Relaxed structures from a DFT study of NHNH adsorbed on Rh(111)

They can include metastable forms and reference structures, such as a clean host or a free molecule. Learned potentials proposed many of the starting structures, and made any amorphous part.

A slab (H2N2Rh64), relaxed in rev-vdW-DF2 with the first 32 atoms held:
68
Lattice="10.7803 0 0 -5.3901 9.336 0 0 0 22.5" pbc="T T F"
Rh 0 1.556 6
Rh 2.695 1.556 6
Rh 5.39 1.556 6
Rh 8.085 1.556 6
Rh -1.347 3.89 6
Rh 1.347 3.89 6
Rh 4.043 3.89 6
Rh 6.738 3.89 6
Rh -2.695 6.224 6
Rh 0 6.224 6
Rh 2.695 6.224 6
Rh 5.39 6.224 6
Rh -4.043 8.558 6
Rh -1.348 8.558 6
Rh 1.348 8.558 6
Rh 4.043 8.558 6
Rh 1.347 0.778 8.2
Rh 4.043 0.778 8.2
Rh 6.738 0.778 8.2
Rh 9.433 0.778 8.2
Rh 0 3.112 8.2
Rh 2.695 3.112 8.2
Rh 5.39 3.112 8.2
Rh 8.085 3.112 8.2
Rh -1.347 5.446 8.2
Rh 1.347 5.446 8.2
Rh 4.043 5.446 8.2
Rh 6.738 5.446 8.2
Rh -2.695 7.78 8.2
Rh 0 7.78 8.2
Rh 2.695 7.78 8.2
Rh 5.39 7.78 8.2
Rh 8.079 0.001 10.363
Rh 10.776 0.002 10.355
Rh -1.349 2.338 10.369
Rh 1.342 2.344 10.368
Rh 4.036 2.336 10.363
Rh 6.734 2.335 10.364
Rh -2.681 4.659 10.388
Rh -0.005 4.666 10.357
Rh 2.679 4.665 10.375
Rh 5.386 4.666 10.372
Rh -4.034 6.994 10.359
Rh -1.339 6.993 10.379
Rh 1.329 6.991 10.389
Rh 4.031 6.997 10.362
Rh -2.697 9.334 10.366
Rh -0.003 9.335 10.362
Rh -0.005 1.512 12.512
Rh 2.694 1.549 12.536
Rh 5.385 1.567 12.531
Rh 8.074 1.56 12.535
Rh 4.027 3.889 12.531
Rh 6.731 3.887 12.533
Rh -2.729 6.239 12.53
Rh 2.716 6.242 12.528
Rh 5.385 6.225 12.528
Rh -4.056 8.558 12.525
Rh -1.365 8.591 12.529
Rh 1.358 8.591 12.534
Rh 4.041 8.557 12.526
Rh -1.349 3.888 12.615
Rh 1.346 3.864 12.622
Rh -0.003 6.311 12.62
N -0.036 4.167 14.176
N 0.051 5.5 14.423
H 0.045 3.566 15.008
H 0.671 5.74 15.21

A slab (H2N2Rh64), relaxed in rev-vdW-DF2 with the first 32 atoms held:
68
Lattice="10.7803 0 0 -5.3901 9.336 0 0 0 22.5" pbc="T T F"
Rh 0 1.556 6
Rh 2.695 1.556 6
Rh 5.39 1.556 6
Rh 8.085 1.556 6
Rh -1.347 3.89 6
Rh 1.347 3.89 6
Rh 4.043 3.89 6
Rh 6.738 3.89 6
Rh -2.695 6.224 6
Rh 0 6.224 6
Rh 2.695 6.224 6
Rh 5.39 6.224 6
Rh -4.043 8.558 6
Rh -1.348 8.558 6
Rh 1.348 8.558 6
Rh 4.043 8.558 6
Rh 1.347 0.778 8.2
Rh 4.043 0.778 8.2
Rh 6.738 0.778 8.2
Rh 9.433 0.778 8.2
Rh 0 3.112 8.2
Rh 2.695 3.112 8.2
Rh 5.39 3.112 8.2
Rh 8.085 3.112 8.2
Rh -1.347 5.446 8.2
Rh 1.347 5.446 8.2
Rh 4.043 5.446 8.2
Rh 6.738 5.446 8.2
Rh -2.695 7.78 8.2
Rh 0 7.78 8.2
Rh 2.695 7.78 8.2
Rh 5.39 7.78 8.2
Rh -0.007 0.021 10.39
Rh 2.686 0.005 10.366
Rh 5.381 0 10.362
Rh 8.08 0.002 10.366
Rh -1.337 2.325 10.388
Rh 1.341 2.336 10.355
Rh 4.021 2.324 10.389
Rh 6.729 2.331 10.368
Rh -0.005 4.667 10.367
Rh 2.672 4.66 10.394
Rh 5.371 4.663 10.356
Rh 8.083 4.661 10.352
Rh -1.356 7.005 10.365
Rh 1.337 7.002 10.366
Rh 4.029 7.007 10.365
Rh 6.725 7.009 10.355
Rh 5.388 1.554 12.534
Rh 8.058 1.55 12.538
Rh -1.417 3.931 12.515
Rh 4.054 3.901 12.527
Rh 6.72 3.892 12.526
Rh -2.715 6.224 12.521
Rh -0.022 6.248 12.533
Rh 2.687 6.232 12.532
Rh 5.378 6.221 12.523
Rh -4.045 8.5 12.512
Rh -1.344 8.542 12.535
Rh 1.342 8.56 12.531
Rh 4.019 8.551 12.534
Rh 2.739 1.545 12.598
Rh 1.351 3.94 12.59
Rh -0.034 1.551 12.687
N 1.48 1.631 14.186
N 0.786 2.813 14.184
H 1.373 1.061 15.035
H 0.242 3.004 15.036

A slab (H2N2Rh64), relaxed in rev-vdW-DF2 with the first 32 atoms held:
68
Lattice="10.7803 0 0 -5.3901 9.336 0 0 0 22.5" pbc="T T F"
Rh 0 1.556 6
Rh 2.695 1.556 6
Rh 5.39 1.556 6
Rh 8.085 1.556 6
Rh -1.347 3.89 6
Rh 1.347 3.89 6
Rh 4.043 3.89 6
Rh 6.738 3.89 6
Rh -2.695 6.224 6
Rh 0 6.224 6
Rh 2.695 6.224 6
Rh 5.39 6.224 6
Rh -4.043 8.558 6
Rh -1.348 8.558 6
Rh 1.348 8.558 6
Rh 4.043 8.558 6
Rh 1.347 0.778 8.2
Rh 4.043 0.778 8.2
Rh 6.738 0.778 8.2
Rh 9.433 0.778 8.2
Rh 0 3.112 8.2
Rh 2.695 3.112 8.2
Rh 5.39 3.112 8.2
Rh 8.085 3.112 8.2
Rh -1.347 5.446 8.2
Rh 1.347 5.446 8.2
Rh 4.043 5.446 8.2
Rh 6.738 5.446 8.2
Rh -2.695 7.78 8.2
Rh 0 7.78 8.2
Rh 2.695 7.78 8.2
Rh 5.39 7.78 8.2
Rh -0.006 0.023 10.399
Rh 2.686 0.004 10.366
Rh 5.383 0.002 10.363
Rh 8.086 0.005 10.36
Rh 1.324 2.327 10.381
Rh 4.03 2.337 10.363
Rh 6.736 2.338 10.356
Rh 9.427 2.338 10.369
Rh -2.686 4.66 10.398
Rh -0.023 4.659 10.384
Rh 2.679 4.665 10.356
Rh 5.392 4.672 10.36
Rh -1.353 7.002 10.366
Rh 1.337 7 10.362
Rh 4.042 7.009 10.36
Rh 6.734 7.006 10.37
Rh 8.026 1.536 12.504
Rh 2.711 1.558 12.535
Rh 5.377 1.561 12.526
Rh 1.388 3.919 12.508
Rh 4.036 3.897 12.526
Rh 6.706 3.897 12.53
Rh -2.71 6.242 12.538
Rh -0.001 6.246 12.532
Rh 2.691 6.23 12.526
Rh 5.377 6.228 12.531
Rh 4.027 8.547 12.528
Rh -4.042 8.551 12.538
Rh -1.352 8.563 12.533
Rh 1.338 8.556 12.529
Rh 0.013 1.544 12.668
Rh -1.364 3.917 12.666
N -0.415 2.135 14.493
N -1.064 3.259 14.493
H -0.273 1.682 15.407
H -1.394 3.604 15.405
